Relaxed structures from a DFT study of Rh (Fm-3m); in shear on (111) along [-1-12]

They can include metastable forms, forms that only their symmetry keeps from distorting, and reference structures, such as a clean host or a free molecule. Many lattices were held, and may come from another functional.

The crystal (Rh), relaxed in r2SCAN with its shear strain held at 1.4% and its other strains free:
{"group": "C2/m", "cell": {"a": 4.661, "b": 2.683, "c": 2.671, "beta": 124.76}, "sites": [["Rh", "2a", 0, 0, 0]]}

The crystal (Rh), relaxed in r2SCAN with its shear strain held at 3.5% and its other strains free:
{"group": "C2/m", "cell": {"a": 4.669, "b": 2.678, "c": 2.648, "beta": 123.97}, "sites": [["Rh", "2a", 0, 0, 0]]}

The crystal (Rh), relaxed in r2SCAN with its shear strain held at 7% and its other strains free:
{"group": "C2/m", "cell": {"a": 4.683, "b": 2.668, "c": 2.614, "beta": 122.57}, "sites": [["Rh", "2a", 0, 0, 0]]}

The crystal (Rh), relaxed in r2SCAN with its shear strain held at 10.5% and its other strains free:
{"group": "C2/m", "cell": {"a": 4.692, "b": 2.659, "c": 2.585, "beta": 121.06}, "sites": [["Rh", "2a", 0, 0, 0]]}

The crystal (Rh), relaxed in r2SCAN with its shear strain held at 14% and its other strains free:
{"group": "C2/m", "cell": {"a": 4.697, "b": 2.649, "c": 2.562, "beta": 119.43}, "sites": [["Rh", "2a", 0, 0, 0]]}

The crystal (Rh), relaxed in r2SCAN with its shear strain held at 17.5% and its other strains free:
{"group": "C2/m", "cell": {"a": 4.694, "b": 2.641, "c": 2.545, "beta": 117.64}, "sites": [["Rh", "2a", 0, 0, 0]]}

The crystal (Rh), relaxed in r2SCAN with its shear strain held at 24.5% and its other strains free:
{"group": "C2/m", "cell": {"a": 4.688, "b": 2.621, "c": 2.526, "beta": 113.94}, "sites": [["Rh", "2a", 0, 0, 0]]}

The crystal (Rh), relaxed in r2SCAN with its shear strain held at 21% and its other strains free:
{"group": "C2/m", "cell": {"a": 4.693, "b": 2.63, "c": 2.533, "beta": 115.83}, "sites": [["Rh", "2a", 0, 0, 0]]}

The crystal (Rh), relaxed in PBEsol with its shear strain held at 1.4% and its other strains free:
{"group": "C2/m", "cell": {"a": 4.636, "b": 2.669, "c": 2.657, "beta": 124.76}, "sites": [["Rh", "2a", 0, 0, 0]]}

The crystal (Rh), relaxed in PBEsol with its shear strain held at 3.5% and its other strains free:
{"group": "C2/m", "cell": {"a": 4.646, "b": 2.663, "c": 2.634, "beta": 123.97}, "sites": [["Rh", "2a", 0, 0, 0]]}

The crystal (Rh), relaxed in PBEsol with its shear strain held at 7% and its other strains free:
{"group": "C2/m", "cell": {"a": 4.66, "b": 2.653, "c": 2.6, "beta": 122.59}, "sites": [["Rh", "2a", 0, 0, 0]]}

The crystal (Rh), relaxed in PBEsol with its shear strain held at 10.5% and its other strains free:
{"group": "C2/m", "cell": {"a": 4.67, "b": 2.644, "c": 2.571, "beta": 121.09}, "sites": [["Rh", "2a", 0, 0, 0]]}

The crystal (Rh), relaxed in PBEsol with its shear strain held at 14% and its other strains free:
{"group": "C2/m", "cell": {"a": 4.674, "b": 2.635, "c": 2.548, "beta": 119.45}, "sites": [["Rh", "2a", 0, 0, 0]]}

The crystal (Rh), relaxed in PBEsol with its shear strain held at 17.5% and its other strains free:
{"group": "C2/m", "cell": {"a": 4.674, "b": 2.626, "c": 2.531, "beta": 117.69}, "sites": [["Rh", "2a", 0, 0, 0]]}

The crystal (Rh), relaxed in PBEsol with its shear strain held at 24.5% and its other strains free:
{"group": "C2/m", "cell": {"a": 4.669, "b": 2.607, "c": 2.51, "beta": 114.02}, "sites": [["Rh", "2a", 0, 0, 0]]}

The crystal (Rh), relaxed in PBEsol with its shear strain held at 28% and its other strains free:
{"group": "C2/m", "cell": {"a": 4.661, "b": 2.599, "c": 2.507, "beta": 112.09}, "sites": [["Rh", "2a", 0, 0, 0]]}

The crystal (Rh), relaxed in PBEsol with its shear strain held at 21% and its other strains free:
{"group": "C2/m", "cell": {"a": 4.674, "b": 2.615, "c": 2.519, "beta": 115.89}, "sites": [["Rh", "2a", 0, 0, 0]]}

The crystal (Rh), relaxed in RPBE with its shear strain held at 1.4% and its other strains free:
{"group": "C2/m", "cell": {"a": 4.726, "b": 2.721, "c": 2.708, "beta": 124.76}, "sites": [["Rh", "2a", 0, 0, 0]]}

The crystal (Rh), relaxed in RPBE with its shear strain held at 3.5% and its other strains free:
{"group": "C2/m", "cell": {"a": 4.735, "b": 2.715, "c": 2.685, "beta": 123.97}, "sites": [["Rh", "2a", 0, 0, 0]]}

The crystal (Rh), relaxed in RPBE with its shear strain held at 7% and its other strains free:
{"group": "C2/m", "cell": {"a": 4.749, "b": 2.705, "c": 2.65, "beta": 122.58}, "sites": [["Rh", "2a", 0, 0, 0]]}

The crystal (Rh), relaxed in RPBE with its shear strain held at 10.5% and its other strains free:
{"group": "C2/m", "cell": {"a": 4.758, "b": 2.696, "c": 2.621, "beta": 121.06}, "sites": [["Rh", "2a", 0, 0, 0]]}

The crystal (Rh), relaxed in RPBE with its shear strain held at 14% and its other strains free:
{"group": "C2/m", "cell": {"a": 4.764, "b": 2.687, "c": 2.598, "beta": 119.43}, "sites": [["Rh", "2a", 0, 0, 0]]}

The crystal (Rh), relaxed in RPBE with its shear strain held at 17.5% and its other strains free:
{"group": "C2/m", "cell": {"a": 4.763, "b": 2.677, "c": 2.582, "beta": 117.66}, "sites": [["Rh", "2a", 0, 0, 0]]}

The crystal (Rh), relaxed in RPBE with its shear strain held at 24.5% and its other strains free:
{"group": "C2/m", "cell": {"a": 4.758, "b": 2.659, "c": 2.563, "beta": 113.97}, "sites": [["Rh", "2a", 0, 0, 0]]}

The crystal (Rh), relaxed in RPBE with its shear strain held at 28% and its other strains free:
{"group": "C2/m", "cell": {"a": 4.749, "b": 2.651, "c": 2.56, "beta": 112.02}, "sites": [["Rh", "2a", 0, 0, 0]]}

The crystal (Rh), relaxed in RPBE with its shear strain held at 21% and its other strains free:
{"group": "C2/m", "cell": {"a": 4.762, "b": 2.667, "c": 2.57, "beta": 115.84}, "sites": [["Rh", "2a", 0, 0, 0]]}
